Relaxed structures from a DFT study of interstitial H in amorphous In-Ga oxide (In:Ga = 2:1)

They can include metastable forms and reference structures, such as a clean host or a free molecule. Learned potentials proposed many of the starting structures, and made any amorphous part.

A periodic cell (Ga24HIn48O108, charge -1), relaxed in r2SCAN:
181
Lattice="13.1881 0 0 0 13.1881 0 0 0 13.1881" pbc="T T T"
O 1.073 4.798 0.133
In 2.267 0.841 0.185
In 8.256 1.045 0.243
O 7.489 7.449 0.325
In 0.94 11.091 0.356
O 10.544 8.271 0.537
O 10.176 12.96 0.571
O 2.446 7.072 0.723
Ga 4.469 11.253 0.781
O 3.741 3.735 0.934
Ga 0.593 6.882 0.911
Ga 8.78 8.617 0.911
O 8.127 10.342 0.926
O 2.776 11.971 0.961
In 11.913 0.922 1.083
O 11.882 3.072 1.103
In 10.033 4.133 1.111
O 6.417 2.063 1.243
Ga 11.767 9.508 1.258
O 0.288 8.745 1.364
O 7.615 4.88 1.458
O 0.741 0.834 1.607
Ga 0.192 4.021 1.56
O 9.056 2.447 1.83
O 5.576 8.488 1.85
O 3.689 0.991 1.989
O 7.747 13.097 1.963
O 12.909 5.801 2.154
In 9.388 11.884 2.209
In 5.74 0.342 2.437
Ga 7.141 3.341 2.395
In 6.822 6.715 2.376
In 3.573 7.66 2.427
O 5.28 11.428 2.412
O 0.524 11.234 2.528
O 4.775 6.027 2.588
O 10.895 10.419 2.649
O 8.351 8.276 2.721
O 10.156 5.319 2.83
In 6.783 10.013 2.843
In 3.38 2.913 2.905
O 1.306 3.589 2.909
O 11.011 0.227 3.007
O 2.876 9.508 2.962
In 2.025 12.943 3.029
O 5.472 3.462 3.398
In 0.758 9.129 3.434
Ga 11.567 6.282 3.543
O 11.885 8.112 3.468
In 9.702 1.769 3.701
O 8.499 10.766 3.856
O 1.885 7.228 3.959
In 9.949 8.852 3.978
In 12.211 11.915 3.973
O 7.99 3.13 4.124
O 7.002 5.845 4.234
In 1.348 5.172 4.272
Ga 5.066 5.253 4.289
O 2.711 1.437 4.444
Ga 3.828 10.2 4.365
O 5.766 0.646 4.479
O 3.287 4.426 4.547
In 8.943 5.023 4.624
O 5.581 9.727 4.638
O 3.144 11.872 4.557
O 0.586 13.067 4.665
O 10.682 3.288 4.767
O 12.58 5.476 4.885
O 10.006 6.838 4.977
O 8.837 0.439 5.054
O 0.101 10.232 5.121
In 6.228 2.546 5.224
O 4.667 6.835 5.432
In 4.115 0.197 5.685
Ga 1.267 1.247 5.696
In 8.989 11.558 5.761
O 11.074 11.839 5.791
In 2.797 7.456 5.948
O 2.951 9.566 5.917
O 5.528 4.388 6.024
O 9.89 9.41 6.012
Ga 6.257 9.517 6.33
In 1.579 11.25 6.306
Ga 11.442 2.901 6.351
O 1.688 5.676 6.549
O 7.251 8.03 6.503
O 1.563 2.832 6.626
In 3.439 3.832 6.622
Ga 8.869 1.194 6.689
O 12.519 1.397 6.714
O 4.575 2.025 6.674
In 11.813 10.016 6.719
O 7.162 11.1 6.662
O 8.301 5.39 6.792
In 12.777 6.073 6.831
In 6.229 6.21 6.755
O 2.199 0.007 6.862
In 9.271 7.505 6.872
O 7.333 2.126 7.034
O 13.049 8.22 7.174
O 9.935 2.528 7.337
H 0.755 8.365 7.55
O 4.77 12.415 7.516
O 12.186 4.077 7.617
O 9.365 12.909 7.662
O 12.997 11.488 7.773
O 10.965 6.682 7.914
O 2.587 7.74 8.019
In 11.548 13.012 8.003
In 8.431 3.779 8.138
O 5.359 9.635 8.109
Ga 6.278 11.554 8.26
In 5.729 1.776 8.388
In 0.466 2.409 8.373
O 3.906 4.75 8.445
O 2.299 10.74 8.434
Ga 3.465 9.27 8.553
O 11.022 9.484 8.659
O 5.835 6.62 8.79
In 3.061 12.789 8.798
In 2.151 5.772 8.866
O 8.694 8.214 8.934
Ga 11.49 5.022 9.145
O 13.102 6.123 9.099
Ga 11.987 7.892 9.121
O 6.547 13.179 9.31
O 6.684 3.477 9.352
O 7.798 10.874 9.405
O 12.144 1.331 9.514
O 9.623 4.915 9.462
O 1.576 0.924 9.602
O 4.135 1.372 9.608
O 1.595 3.7 9.578
In 6.647 8.347 9.562
Ga 9.54 10.028 9.631
In 8.628 12.99 9.694
O 8.915 1.969 9.811
In 0.452 10.871 9.818
O 10.557 11.992 9.828
Ga 9.197 6.681 9.921
O 0.196 8.796 9.893
In 5.317 5.091 10.179
O 3.499 8.758 10.347
O 3.988 11.741 10.463
Ga 2.835 2.382 10.605
O 10.832 7.248 10.595
O 11.883 4.033 10.688
O 7.648 6.615 10.822
In 10.719 2.301 10.937
Ga 0.261 0.785 11.031
Ga 7.655 2.803 10.992
O 2.062 6.041 11.028
In 5.243 0.063 11.189
O 3.905 3.851 11.282
In 1.456 7.994 11.303
O 6.336 9.334 11.336
In 0.614 4.364 11.361
Ga 3.469 10.261 11.39
O 9.473 10.058 11.495
O 6.618 1.511 11.821
O 1.253 2.292 11.831
O 1.637 10.025 11.834
O 8.524 12.726 11.79
O 6.612 4.14 11.851
In 10.678 11.886 11.977
O 11.805 0.851 12.06
O 3.817 1.312 12.148
O 4.943 6.335 12.115
In 7.531 10.88 12.078
O 1.067 12.718 12.125
O 9.136 2.803 12.321
Ga 11.098 7.023 12.405
O 12.927 7.041 12.453
In 7.824 5.598 12.614
O 9.967 5.626 12.829
In 5.516 8.162 12.845
O 5.775 11.999 12.817
In 5.151 2.835 12.886
In 3.23 5.334 12.88
O 4.097 9.711 13.041
O 12.075 10.779 13.132

A periodic cell (Ga24HIn48O108, charge -1), relaxed in HSE06:
181
Lattice="13.1881 0 0 0 13.1881 0 0 0 13.1881" pbc="T T T"
O 1.067 4.795 0.12
In 2.299 0.862 0.218
In 8.275 1.045 0.231
O 7.482 7.426 0.34
In 0.951 11.13 0.356
O 10.525 8.277 0.502
O 10.2 12.952 0.542
O 2.437 7.036 0.774
Ga 4.489 11.266 0.766
O 3.772 3.763 0.932
Ga 0.582 6.887 0.913
Ga 8.769 8.597 0.925
O 8.121 10.317 0.906
O 2.803 11.976 0.993
In 11.939 0.931 1.072
O 11.9 3.076 1.135
In 10.065 4.131 1.14
Ga 11.759 9.517 1.203
O 6.424 2.066 1.252
O 0.244 8.717 1.407
O 7.596 4.883 1.465
O 0.762 0.859 1.627
Ga 0.206 4.04 1.57
O 9.067 2.458 1.831
O 5.574 8.475 1.851
O 7.77 13.103 1.937
O 3.71 1.015 2.001
O 12.882 5.803 2.139
In 9.394 11.872 2.169
In 5.766 0.348 2.442
Ga 7.142 3.343 2.4
In 6.806 6.707 2.383
In 3.561 7.65 2.442
O 5.324 11.444 2.381
O 0.521 11.237 2.505
O 4.772 6.044 2.638
O 10.866 10.38 2.593
O 8.348 8.264 2.729
In 6.769 10 2.839
In 3.399 2.928 2.91
O 1.348 3.642 2.905
O 10.161 5.299 2.852
O 11.013 0.23 2.963
O 2.866 9.482 2.99
In 2.038 12.959 3.037
O 5.477 3.46 3.414
In 0.741 9.113 3.442
Ga 11.569 6.268 3.562
O 11.882 8.095 3.55
In 9.717 1.761 3.691
O 8.476 10.77 3.809
In 12.232 11.924 3.917
O 1.886 7.217 3.986
In 9.952 8.848 3.969
O 7.995 3.129 4.121
O 7 5.84 4.231
In 1.365 5.17 4.316
Ga 5.074 5.247 4.318
O 2.725 1.435 4.449
Ga 3.809 10.189 4.386
O 5.762 0.652 4.476
O 3.157 11.873 4.55
O 3.296 4.414 4.584
In 8.923 5.017 4.62
O 5.568 9.715 4.64
O 0.575 13.101 4.633
O 10.698 3.24 4.777
O 12.589 5.466 4.895
O 8.831 0.456 5.046
O 9.979 6.807 4.977
O 0.132 10.233 5.107
In 6.248 2.534 5.23
O 4.662 6.805 5.486
O 11.008 11.73 5.584
In 4.117 0.192 5.685
Ga 1.281 1.234 5.699
In 8.956 11.569 5.7
O 2.95 9.557 5.93
O 5.55 4.366 6.037
In 2.798 7.452 5.963
O 9.849 9.368 5.998
Ga 6.251 9.498 6.331
In 1.559 11.24 6.323
Ga 11.451 2.889 6.368
O 7.223 8.003 6.545
O 1.585 2.817 6.63
In 3.463 3.804 6.636
O 1.659 5.7 6.556
O 7.158 11.087 6.636
Ga 8.9 1.179 6.692
O 4.597 2.009 6.682
In 11.762 10.043 6.66
O 12.527 1.396 6.757
O 8.28 5.369 6.804
In 12.755 6.093 6.83
In 6.216 6.182 6.791
In 9.248 7.479 6.849
O 2.204 13.178 6.852
O 7.349 2.094 7.037
O 12.989 8.246 7.161
O 9.934 2.531 7.34
H 0.686 8.408 7.531
O 4.777 12.426 7.524
O 12.185 4.09 7.612
O 9.438 12.894 7.633
O 12.925 11.51 7.662
O 10.938 6.71 7.911
O 2.59 7.739 8.02
In 8.434 3.76 8.141
O 5.358 9.629 8.11
In 11.589 13.062 8.129
Ga 6.287 11.548 8.239
In 5.747 1.739 8.386
In 0.498 2.432 8.375
O 3.889 4.76 8.433
O 2.283 10.762 8.391
Ga 3.431 9.296 8.538
O 10.976 9.534 8.648
O 5.843 6.574 8.824
In 3.051 12.774 8.804
In 2.139 5.782 8.86
O 8.657 8.187 8.946
Ga 11.507 5.026 9.147
O 13.085 6.149 9.067
Ga 11.954 7.93 9.095
O 6.692 3.45 9.349
O 6.567 13.161 9.305
O 9.638 4.907 9.437
O 7.816 10.882 9.357
O 12.201 1.408 9.547
O 1.619 0.958 9.606
O 4.164 1.36 9.618
O 1.594 3.728 9.575
In 6.61 8.306 9.571
Ga 9.451 9.919 9.603
In 8.643 12.98 9.686
O 8.936 1.963 9.82
In 0.3 10.947 9.813
Ga 9.198 6.653 9.919
O 0.161 8.833 9.867
O 10.597 12.185 9.877
In 5.31 5.054 10.188
O 3.468 8.794 10.326
O 3.947 11.757 10.491
Ga 2.852 2.366 10.614
O 10.816 7.254 10.59
O 11.884 4.061 10.707
O 7.672 6.588 10.843
In 10.74 2.306 10.947
Ga 0.299 0.77 11.043
Ga 7.661 2.782 10.992
O 2.031 6.066 11.019
In 5.237 0.066 11.187
O 3.903 3.855 11.28
In 1.4 8.011 11.258
O 6.402 9.299 11.338
In 0.626 4.34 11.361
O 9.479 10.101 11.443
Ga 3.419 10.266 11.403
O 6.614 1.511 11.825
O 1.288 2.302 11.827
O 6.621 4.135 11.847
O 8.508 12.722 11.787
O 1.65 9.957 11.948
In 10.696 11.894 11.954
O 11.849 0.905 12.079
O 4.92 6.351 12.113
In 7.54 10.885 12.083
O 3.836 1.325 12.164
O 1.113 12.77 12.201
O 9.141 2.781 12.313
Ga 11.091 7.01 12.397
O 12.915 7.064 12.461
In 7.834 5.579 12.63
In 5.528 8.16 12.843
O 5.785 11.998 12.785
In 5.163 2.84 12.893
In 3.219 5.345 12.877
O 9.971 5.61 12.855
O 4.155 9.728 13.017
O 12.091 10.793 13.109

A periodic cell (Ga24In48O108), relaxed in r2SCAN:
180
Lattice="13.1881 0 0 0 13.1881 0 0 0 13.1881" pbc="T T T"
In 2.449 0.883 0.224
In 8.292 1.012 0.238
O 12.033 10.754 0.271
O 2.849 11.965 0.347
O 7.524 7.423 0.353
In 0.87 11.138 0.495
O 10.204 12.924 0.532
O 10.58 8.266 0.568
O 2.435 7.011 0.733
Ga 4.53 11.247 0.739
Ga 8.812 8.589 0.939
O 3.759 3.681 0.972
Ga 0.602 7.011 0.986
O 8.184 10.322 0.953
In 11.879 0.927 1.075
In 10.034 4.094 1.115
O 11.898 3.054 1.201
O 0.703 0.319 1.253
O 6.405 2.03 1.331
Ga 0.242 4.029 1.432
O 7.605 4.841 1.456
O 0.377 8.8 1.461
Ga 11.761 9.396 1.539
O 9.055 2.416 1.858
O 5.628 8.473 1.862
O 7.764 13.046 1.945
O 3.594 0.892 2.061
O 12.964 5.786 2.088
In 9.436 11.877 2.208
Ga 7.16 3.324 2.444
In 6.84 6.687 2.374
In 3.631 7.669 2.402
O 5.25 11.43 2.405
In 5.784 0.312 2.485
O 4.778 6.008 2.582
O 8.36 8.267 2.748
O 0.695 11.241 2.673
O 1.336 3.585 2.812
O 10.126 5.313 2.823
In 6.804 10.013 2.841
In 3.404 2.917 2.948
O 2.989 9.544 2.888
O 10.94 10.498 2.862
O 10.997 0.224 3.002
In 1.956 13.037 3.122
O 11.745 8.123 3.238
O 5.466 3.471 3.442
Ga 11.54 6.285 3.469
In 0.946 9.231 3.514
In 9.74 1.786 3.731
O 1.907 7.282 3.945
O 8.485 10.781 3.89
In 9.892 8.865 4.048
In 12.2 11.945 4.059
O 7.995 3.128 4.17
In 1.346 5.211 4.162
O 7.003 5.844 4.244
Ga 5.054 5.278 4.307
Ga 3.875 10.273 4.315
O 0.398 0.216 4.482
O 5.75 0.664 4.506
O 2.699 1.498 4.503
O 3.144 11.916 4.52
O 3.246 4.457 4.558
In 8.947 5.031 4.654
O 5.604 9.785 4.66
O 10.717 3.324 4.762
O 12.615 5.568 4.803
O 10.039 6.845 5.018
O 8.863 0.456 5.075
O 0.107 10.282 5.155
In 6.207 2.569 5.269
O 4.648 6.864 5.414
In 4.088 0.207 5.704
Ga 1.214 1.268 5.749
O 2.91 9.576 5.805
In 8.994 11.586 5.801
O 11.098 11.839 5.92
In 2.78 7.487 5.995
O 5.484 4.418 6.053
O 9.851 9.425 6.067
Ga 11.427 2.92 6.368
Ga 6.275 9.568 6.355
O 7.234 8.062 6.539
In 1.595 11.118 6.454
In 3.399 3.846 6.636
O 1.678 5.724 6.594
Ga 8.829 1.239 6.703
O 12.485 1.408 6.75
O 4.539 2.037 6.692
O 1.56 2.81 6.729
O 7.151 11.158 6.698
O 8.263 5.418 6.796
In 12.757 6.168 6.763
In 6.191 6.253 6.766
In 11.823 9.924 6.761
O 2.149 13.111 6.777
In 9.26 7.492 6.911
O 7.274 2.126 7.081
O 12.938 8.191 7.224
O 9.871 2.615 7.3
O 12.2 4.131 7.572
O 4.741 12.453 7.563
O 9.319 12.965 7.678
O 12.997 11.438 7.841
O 10.94 6.614 7.986
In 11.528 12.997 7.979
O 2.912 7.701 8.064
In 8.35 3.807 8.157
O 5.392 9.694 8.174
Ga 6.274 11.586 8.307
In 5.632 1.792 8.44
In 0.419 2.416 8.447
O 3.851 4.701 8.504
O 2.321 10.708 8.511
Ga 3.549 9.278 8.692
In 2.166 5.846 8.827
O 5.868 6.627 8.825
O 11.098 9.503 8.751
In 3.012 12.831 8.803
O 8.744 8.241 8.931
Ga 12.117 7.893 9.047
Ga 11.403 5.026 9.064
O 13.146 6.069 9.216
O 1.207 0.554 9.322
O 6.501 0.028 9.368
O 6.61 3.473 9.381
O 7.824 10.915 9.439
O 11.977 1.397 9.493
O 9.539 4.917 9.485
O 3.944 1.431 9.607
In 6.725 8.355 9.58
Ga 9.612 10.114 9.65
In 0.445 10.766 9.747
In 8.634 13.036 9.717
O 8.893 2.018 9.822
O 1.522 3.62 9.786
O 10.534 11.992 9.779
Ga 9.26 6.723 9.941
O 0.24 8.76 10.015
In 5.297 5.124 10.205
O 3.507 8.881 10.491
O 3.902 11.842 10.537
O 11.816 4.098 10.636
O 10.902 7.244 10.611
Ga 2.837 2.486 10.72
Ga 0.089 0.676 10.874
O 7.713 6.681 10.862
In 10.689 2.382 10.96
Ga 7.659 2.83 11.004
O 2.161 6.149 10.995
In 5.296 0.062 11.243
In 0.432 4.878 11.203
O 13.043 12.048 11.24
O 3.936 3.883 11.347
In 1.601 8.077 11.387
O 6.436 9.336 11.358
O 9.591 10.092 11.515
Ga 3.404 10.409 11.549
O 1.433 1.697 11.755
O 8.564 12.75 11.782
O 6.69 1.529 11.876
O 6.642 4.186 11.852
O 1.597 10.084 11.952
In 10.894 11.847 11.965
O 11.821 1.034 12.106
O 4.924 6.334 12.141
In 7.647 10.883 12.083
O 4.022 1.368 12.236
O 9.137 2.858 12.366
Ga 11.125 7.048 12.417
O 12.984 6.922 12.486
In 7.903 5.598 12.614
In 5.569 8.154 12.819
O 5.865 11.956 12.806
In 5.264 2.9 12.944
In 3.209 5.275 12.891
O 10.026 5.624 12.866
O 1.146 4.486 13.097
O 4.144 9.663 13.086
